Relaxed point defects in Hf2CN4 (P-3m1)

Each is one defect in a periodic cell, named by the atoms that it adds and removes. Nearby atoms may have rearranged, and its site needn't be the most stable one. Unless it was free, the lattice is the bulk crystal's, which may come from another functional.

Sb in place of one Hf atom (C9Hf17N36Sb, charge +1), loosely relaxed in r2SCAN:
63
Lattice="5.272 -3.0438 -8.0402 0 6.0876 -8.0402 5.272 3.0438 8.0402" pbc="T T T"
N 5.266 2.752 -14.937
N 3.574 4.093 -12.964
N 6.966 4.092 -12.977
N 5.27 0.999 -12.88
Hf 5.265 1.018 -10.734
Hf 7.047 4.045 -10.644
Hf 3.49 4.051 -10.648
N 5.269 3.006 -9.23
C 5.272 3.021 -7.999
C 8.77 3.047 -8.023
C 1.766 3.051 -8.023
C 7.05 6.099 -8.001
N 3.273 0.141 -6.888
N 7.273 0.15 -6.899
N 1.746 3.036 -6.793
N 5.274 3.043 -6.771
N 8.792 3.041 -6.793
N 3.52 6.096 -6.779
N 7.037 6.099 -6.773
Hf 3.476 2.019 -5.369
Hf 7.065 2.019 -5.365
Hf 1.73 5.043 -5.368
Hf 8.814 5.046 -5.369
Hf 5.269 5.071 -5.33
Sb 5.268 -1.011 -5.114
N 5.27 0.949 -4.927
N 3.493 4.05 -4.884
N 7.047 4.05 -4.881
N 5.267 7.119 -4.88
N 1.742 1.022 -4.844
N 8.794 1.016 -4.842
N 3.548 2.012 -3.2
N 6.989 2.012 -3.192
N 1.756 5.113 -3.201
N 5.272 5.072 -3.164
N 8.782 5.114 -3.199
N 5.273 -1.013 -3.052
Hf 1.754 1.013 -2.692
Hf 8.778 1.016 -2.699
Hf 3.5 4.057 -2.734
Hf 7.038 4.054 -2.73
Hf 5.271 7.119 -2.732
Hf 5.265 1.043 -2.605
N 1.776 3.046 -1.303
N 8.75 3.071 -1.296
N 3.476 0.012 -1.197
N 7.058 0.009 -1.191
N 5.258 2.996 -1.209
N 3.47 6.101 -1.212
N 7.064 6.11 -1.212
C 1.885 3.118 -0.073
C 8.65 3.127 -0.064
C 5.276 8.972 -0.07
C 3.494 0.012 0.034
C 5.265 3.027 0.02
N 5.272 3.053 1.25
Hf 3.526 2.062 2.669
Hf 7.016 2.063 2.671
Hf 5.268 5.07 2.722
N 3.478 2.003 4.841
N 7.064 2.005 4.838
N 5.267 5.069 4.885
N 5.287 3.009 6.739

Sb in place of one Hf atom (C9Hf17N36Sb, charge -1), loosely relaxed in r2SCAN:
63
Lattice="5.272 -3.0438 -8.0402 0 6.0876 -8.0402 5.272 3.0438 8.0402" pbc="T T T"
N 5.256 2.616 -14.9
N 3.474 4.038 -12.936
N 7.076 4.028 -12.942
N 5.267 0.99 -12.822
Hf 3.514 4.066 -10.757
Hf 7.018 4.066 -10.758
Hf 5.265 1.02 -10.696
N 5.272 3.08 -9.283
C 5.276 3.102 -8.05
C 1.744 3.04 -7.997
C 8.792 3.03 -7.995
C 3.561 6.064 -8.048
C 6.988 6.06 -8.045
N 3.132 0.206 -6.854
N 7.404 0.22 -6.864
N 1.746 3.04 -6.767
N 8.797 3.034 -6.765
N 5.281 3.12 -6.825
N 3.578 6.064 -6.822
N 6.983 6.059 -6.819
Sb 5.278 -1.013 -5.463
Hf 3.479 2.036 -5.324
Hf 7.055 2.031 -5.317
Hf 1.746 5.037 -5.322
Hf 8.797 5.048 -5.319
Hf 5.278 5.067 -5.32
N 5.267 1.077 -4.901
N 3.514 4.062 -4.855
N 5.271 7.097 -4.852
N 1.729 1.027 -4.782
N 8.804 1.025 -4.782
N 7.035 4.054 -4.846
N 5.27 -1.011 -3.244
N 3.515 2.026 -3.156
N 1.756 5.079 -3.154
N 8.782 5.078 -3.152
N 7.02 2.03 -3.145
N 5.268 5.067 -3.145
Hf 1.751 1.015 -2.651
Hf 5.265 1.015 -2.715
Hf 8.774 1.011 -2.659
Hf 3.503 4.057 -2.692
Hf 7.03 4.062 -2.684
Hf 5.268 7.104 -2.689
N 3.543 -0.022 -1.24
N 6.999 -0.024 -1.237
N 5.256 3.038 -1.182
N 1.793 3.056 -1.244
N 8.747 3.078 -1.237
N 3.512 6.072 -1.184
N 7.017 6.086 -1.186
C 5.262 3.048 0.047
C 1.96 3.159 -0.025
C 8.576 3.164 -0.018
C 5.27 8.895 -0.022
N 5.269 3.054 1.278
Hf 3.538 2.048 2.716
Hf 7.009 2.05 2.713
Hf 5.271 5.071 2.779
N 3.508 2.019 4.89
N 7.028 2.023 4.882
N 5.263 5.071 4.957
N 5.287 2.996 6.798

Sb in place of one Hf atom (C9Hf17N36Sb, atomic moments summing to 0.7 μB), loosely relaxed in r2SCAN:
63
Lattice="5.272 -3.0438 -8.0402 0 6.0876 -8.0402 5.272 3.0438 8.0402" pbc="T T T"
N 5.258 2.689 -14.91
N 3.528 4.064 -12.932
N 7.014 4.064 -12.943
N 5.271 0.995 -12.848
Hf 5.264 1.015 -10.708
Hf 3.501 4.061 -10.694
Hf 7.034 4.055 -10.692
N 5.27 3.052 -9.254
C 1.755 3.045 -8.004
C 8.782 3.038 -8.005
C 5.273 3.066 -8.022
C 3.532 6.079 -8.024
C 7.015 6.079 -8.018
N 3.208 0.169 -6.867
N 7.331 0.182 -6.873
N 1.748 3.039 -6.773
N 8.794 3.037 -6.774
N 5.276 3.079 -6.795
N 3.549 6.08 -6.798
N 7.012 6.082 -6.791
Sb 5.269 -1.013 -5.29
Hf 3.481 2.021 -5.337
Hf 7.059 2.029 -5.335
Hf 1.74 5.044 -5.337
Hf 8.803 5.045 -5.335
Hf 5.272 5.068 -5.325
N 5.272 1.005 -4.899
N 3.503 4.054 -4.865
N 7.037 4.056 -4.863
N 5.272 7.107 -4.861
N 1.733 1.027 -4.809
N 8.796 1.019 -4.808
N 3.528 2.022 -3.17
N 7.006 2.02 -3.162
N 1.755 5.092 -3.17
N 5.272 5.07 -3.152
N 8.784 5.097 -3.168
N 5.273 -1.013 -3.145
Hf 1.75 1.015 -2.665
Hf 5.263 1.029 -2.653
Hf 8.779 1.016 -2.672
Hf 3.504 4.06 -2.708
Hf 7.034 4.059 -2.708
Hf 5.269 7.11 -2.706
N 1.783 3.05 -1.267
N 8.751 3.076 -1.264
N 3.517 -0.009 -1.216
N 7.02 -0.011 -1.209
N 5.258 3.021 -1.189
N 3.494 6.086 -1.194
N 7.037 6.095 -1.193
C 5.264 3.038 0.04
C 1.918 3.137 -0.042
C 8.617 3.144 -0.038
C 5.273 8.937 -0.04
N 5.27 3.052 1.271
Hf 3.53 2.051 2.7
Hf 7.02 2.057 2.701
Hf 5.266 5.07 2.749
N 3.497 2.013 4.873
N 7.042 2.015 4.867
N 5.265 5.07 4.915
N 5.289 3.004 6.775
